Relaxed structures: Pm-3m NiAl(110) on P6/mmm NbB2(10-11)

8 cells of NiAl(110) on 7 of NbB2(10-11), with [2-21] along [10-1-2]; the film is strained by +2.4% and −2.1% in the plane and −0.6% along its normal. The learned potential PET-MAD placed the film on the substrate, for up to three pairs of terminations. DFT then relaxed up to 6 Å on each side of the interface, with the rest of the substrate held and the rest of the film rigid, and the same atoms of each slab alone.

The interface (48 Al, 84 B, 42 Nb and 48 Ni atoms), relaxed in r2SCAN+rVV10:
222
Lattice="0 8.5368 0 -10.8438 -4.2684 0 0 0 38.4" pbc="T T F"
B -10.842 -2.355 7.649
B -7.744 -2.355 7.649
B -9.293 1.913 7.649
B -6.195 1.913 7.649
B -3.097 1.913 7.649
B -4.646 6.182 7.649
B -1.548 6.182 7.649
Nb -10.842 0.122 8.039
Nb -7.744 0.122 8.039
Nb -4.645 0.122 8.039
Nb -1.547 0.122 8.039
Nb -9.293 4.39 8.039
Nb -6.194 4.39 8.039
Nb -3.096 4.39 8.039
B -9.294 -1.725 8.055
B -6.196 -1.725 8.055
B -7.745 2.544 8.055
B -4.646 2.544 8.055
B -1.548 2.544 8.055
B -3.097 6.812 8.055
B 0.001 6.812 8.055
B -9.294 -0.627 9.678
B -6.196 -0.627 9.678
B -3.097 -0.627 9.678
B -7.745 3.641 9.678
B -4.646 3.641 9.678
B -1.548 3.641 9.678
B 0.001 7.91 9.678
Nb -10.843 -2.463 10.041
Nb -7.744 -2.463 10.041
Nb -9.293 1.806 10.041
Nb -6.195 1.806 10.041
Nb -3.097 1.806 10.041
Nb -4.646 6.074 10.041
Nb -1.548 6.074 10.041
B -7.745 -0.053 10.37
B -4.647 -0.053 10.37
B -1.549 -0.053 10.37
B -9.295 4.215 10.37
B -6.196 4.215 10.37
B -3.098 4.215 10.37
B 0 4.215 10.37
B -9.295 -3.19 11.767
B -7.746 1.079 11.767
B -4.647 1.079 11.767
B -1.549 1.079 11.767
B -6.197 5.347 11.767
B -3.098 5.347 11.767
B 0 5.347 11.767
Nb -9.294 -0.776 12.116
Nb -6.196 -0.776 12.116
Nb -3.098 -0.776 12.116
Nb -7.745 3.492 12.116
Nb -4.647 3.492 12.116
Nb -1.548 3.492 12.116
Nb 0.001 7.761 12.116
B -7.746 -2.645 12.466
B -9.295 1.624 12.466
B -6.197 1.624 12.466
B -3.098 1.624 12.466
B 0 1.624 12.466
B -4.647 5.892 12.466
B -1.549 5.892 12.466
B -7.746 -1.52 13.857
B -4.647 -1.52 13.857
B -9.295 2.748 13.857
B -6.197 2.748 13.857
B -3.098 2.748 13.857
B 0 2.748 13.857
B -1.549 7.016 13.857
Nb -9.293 -3.366 14.196
Nb -10.835 0.907 14.194
Nb -7.744 0.901 14.192
Nb -4.641 0.903 14.192
Nb -1.547 0.905 14.193
Nb -6.194 5.17 14.188
Nb -3.092 5.173 14.188
B -9.299 -0.958 14.564
B -6.201 -0.955 14.553
B -3.095 -0.955 14.558
B -7.749 3.31 14.561
B -4.649 3.312 14.552
B -1.546 3.31 14.565
B -0.002 7.58 14.566
B -6.195 0.193 15.941
B -3.095 0.192 15.945
B -4.645 4.463 15.928
B -1.54 4.46 15.94
B -10.842 -4.081 15.951
B -9.292 0.185 15.957
B -7.753 4.458 15.951
Nb -7.756 -1.672 16.291
Nb -4.65 -1.67 16.27
Nb -9.294 2.587 16.306
Nb -6.2 2.612 16.293
Nb -3.098 2.597 16.286
Nb -0.001 2.585 16.293
Nb -1.542 6.857 16.287
B -4.644 0.758 16.634
B -1.555 0.757 16.648
B -6.204 5.024 16.625
B -3.091 5.033 16.622
B -9.293 -3.519 16.672
B -7.738 0.748 16.654
B -10.836 0.752 16.66
B -6.201 -2.367 18.022
B -10.841 1.876 18.117
B -7.736 1.899 18.065
B -4.635 1.889 18.072
B -1.561 1.901 18.082
B -3.088 6.161 18.08
B -9.298 -2.396 18.154
Nb -4.635 4.355 18.249
Nb -9.303 0.011 18.314
Nb -6.17 0.044 18.274
Nb -0.035 0.035 18.298
Nb -3.1 0.056 18.305
Nb -7.726 4.306 18.316
Nb -1.565 4.337 18.295
B -6.138 2.48 18.714
B -3.121 2.511 18.739
B -4.635 6.707 18.664
B -7.732 -1.815 18.759
B -9.299 2.394 18.823
B -0.025 2.416 18.826
B -1.556 6.739 18.774
Ni -7.516 2.023 20.125
Ni -6.119 6.025 20.062
Ni -4.737 1.43 20.192
Ni -3.115 3.919 20.477
Ni -1.613 -0.534 20.558
Al -2.291 1.783 20.62
Ni -0.321 3.462 20.633
Ni -8.566 -1.659 20.702
Al -3.987 -1.218 20.674
Ni -9.831 3.126 20.69
Al -5.53 3.583 20.734
Al -1.216 5.71 20.712
Al -10.545 -3.139 20.785
Al -6.628 -0.248 20.886
Al -9.306 0.687 20.929
Al -7.923 4.482 20.98
Ni -3.903 2.722 22.588
Al -4.51 5.179 22.615
Ni -2.554 6.533 22.618
Al -7.22 -2.255 22.74
Al -3.177 0.365 22.714
Ni -10.704 1.15 22.743
Al -5.901 1.499 22.682
Ni -1.129 1.663 22.702
Al -8.579 2.506 22.735
Al -1.86 4.028 22.663
Al -0.454 7.796 22.706
Ni -9.277 -3.622 22.823
Al -9.946 -1.235 22.757
Ni -5.197 -0.969 22.769
Ni -7.885 0.103 22.86
Ni -6.555 3.886 22.893
Al -3.833 -1.502 24.726
Ni -1.818 -0.144 24.732
Ni -4.518 0.914 24.713
Ni -7.24 1.978 24.738
Al -2.516 2.248 24.696
Ni -9.979 3.03 24.747
Al -5.16 3.292 24.735
Ni -0.502 3.585 24.74
Ni -3.167 4.653 24.69
Ni -5.855 5.7 24.729
Al -1.179 5.986 24.713
Al -10.652 -3.088 24.751
Ni -8.614 -1.759 24.759
Al -6.542 -0.434 24.77
Al -9.303 0.648 24.75
Al -7.937 4.381 24.783
Ni -9.28 -3.631 26.75
Al -7.247 -2.297 26.743
Al -9.958 -1.23 26.743
Ni -5.213 -0.963 26.75
Ni -7.924 0.104 26.75
Al -3.18 0.371 26.743
Ni -10.635 1.171 26.75
Al -5.891 1.438 26.743
Ni -1.147 1.704 26.75
Al -8.602 2.505 26.743
Ni -3.858 2.771 26.75
Ni -6.569 3.839 26.75
Al -1.825 4.105 26.743
Al -4.536 5.172 26.743
Ni -2.502 6.506 26.75
Al -0.469 7.84 26.743
Ni -8.603 -1.763 28.705
Ni -1.825 -0.163 28.705
Ni -4.536 0.904 28.705
Ni -7.247 1.972 28.705
Ni -9.958 3.039 28.705
Ni -0.47 3.572 28.705
Ni -3.181 4.639 28.705
Ni -5.892 5.706 28.705
Al -10.636 -3.097 28.759
Al -3.858 -1.496 28.759
Al -6.569 -0.429 28.759
Al -9.28 0.638 28.759
Al -2.503 2.239 28.759
Al -5.214 3.306 28.759
Al -7.925 4.373 28.759
Al -1.147 5.973 28.759
Ni -9.278 -3.628 30.662
Ni -5.212 -0.96 30.662
Ni -7.923 0.107 30.662
Ni -10.634 1.174 30.662
Ni -1.146 1.708 30.662
Ni -3.857 2.775 30.662
Ni -6.568 3.842 30.662
Ni -2.501 6.509 30.662
Al -7.246 -2.293 30.815
Al -9.957 -1.226 30.815
Al -3.179 0.374 30.815
Al -5.89 1.441 30.815
Al -8.601 2.508 30.815
Al -1.824 4.109 30.815
Al -4.535 5.176 30.815
Al -0.468 7.844 30.815

The strained slab of Pm-3m NiAl(110) alone (48 Al and 48 Ni atoms), relaxed in r2SCAN+rVV10:
96
Lattice="0 8.5368 0 -10.8438 -4.2684 0 0 0 24" pbc="T T F"
Al -10.61 -3.107 6.893
Al -3.833 -1.506 6.893
Al -6.544 -0.439 6.893
Al -9.255 0.628 6.893
Al -2.477 2.229 6.893
Al -5.188 3.296 6.893
Al -7.899 4.363 6.893
Al -1.122 5.963 6.893
Ni -8.577 -1.773 7.084
Ni -1.799 -0.172 7.084
Ni -4.511 0.895 7.084
Ni -7.221 1.962 7.084
Ni -9.932 3.029 7.084
Ni -0.444 3.563 7.084
Ni -3.155 4.63 7.084
Ni -5.866 5.697 7.084
Ni -9.255 -3.641 9.004
Al -7.222 -2.307 8.973
Al -9.932 -1.24 8.973
Ni -5.188 -0.974 9.004
Ni -7.899 0.093 9.004
Al -3.155 0.36 8.972
Ni -10.61 1.161 9.004
Al -5.866 1.427 8.973
Ni -1.122 1.694 9.004
Al -8.577 2.494 8.973
Ni -3.833 2.761 9.004
Ni -6.544 3.828 9.004
Al -1.8 4.095 8.973
Al -4.511 5.162 8.973
Ni -2.477 6.496 9.004
Al -0.444 7.83 8.973
Al -10.61 -3.108 10.992
Ni -8.577 -1.774 10.979
Al -3.833 -1.508 10.992
Al -6.544 -0.44 10.992
Ni -1.8 -0.174 10.979
Al -9.255 0.627 10.992
Ni -4.511 0.893 10.979
Ni -7.221 1.961 10.979
Al -2.477 2.227 10.992
Ni -9.932 3.028 10.979
Al -5.188 3.294 10.992
Ni -0.444 3.561 10.979
Al -7.899 4.362 10.992
Ni -3.155 4.628 10.979
Ni -5.866 5.695 10.979
Al -1.122 5.962 10.992
Ni -9.254 -3.642 13.003
Al -7.222 -2.308 12.996
Al -9.932 -1.241 12.996
Ni -5.188 -0.974 13.003
Ni -7.899 0.093 13.003
Al -3.155 0.36 12.996
Ni -10.61 1.16 13.003
Al -5.866 1.427 12.996
Ni -1.121 1.693 13.003
Al -8.577 2.494 12.996
Ni -3.832 2.76 13.003
Ni -6.543 3.828 13.003
Al -1.8 4.094 12.996
Al -4.511 5.162 12.996
Ni -2.477 6.495 13.003
Al -0.444 7.829 12.996
Al -10.611 -3.108 15.013
Ni -8.578 -1.774 14.959
Al -3.833 -1.507 15.013
Al -6.544 -0.44 15.013
Ni -1.8 -0.174 14.959
Al -9.255 0.627 15.013
Ni -4.511 0.893 14.959
Ni -7.222 1.961 14.959
Al -2.478 2.228 15.013
Ni -9.933 3.028 14.959
Al -5.189 3.295 15.013
Ni -0.445 3.561 14.959
Al -7.9 4.362 15.013
Ni -3.156 4.628 14.959
Ni -5.867 5.695 14.959
Al -1.122 5.962 15.013
Ni -9.253 -3.639 16.915
Ni -5.187 -0.971 16.915
Ni -7.898 0.096 16.915
Ni -10.609 1.163 16.915
Ni -1.12 1.696 16.915
Ni -3.831 2.764 16.915
Ni -6.542 3.831 16.915
Ni -2.476 6.498 16.915
Al -7.221 -2.304 17.069
Al -9.932 -1.237 17.069
Al -3.154 0.363 17.069
Al -5.865 1.43 17.069
Al -8.576 2.497 17.069
Al -1.799 4.098 17.069
Al -4.51 5.165 17.069
Al -0.443 7.833 17.069
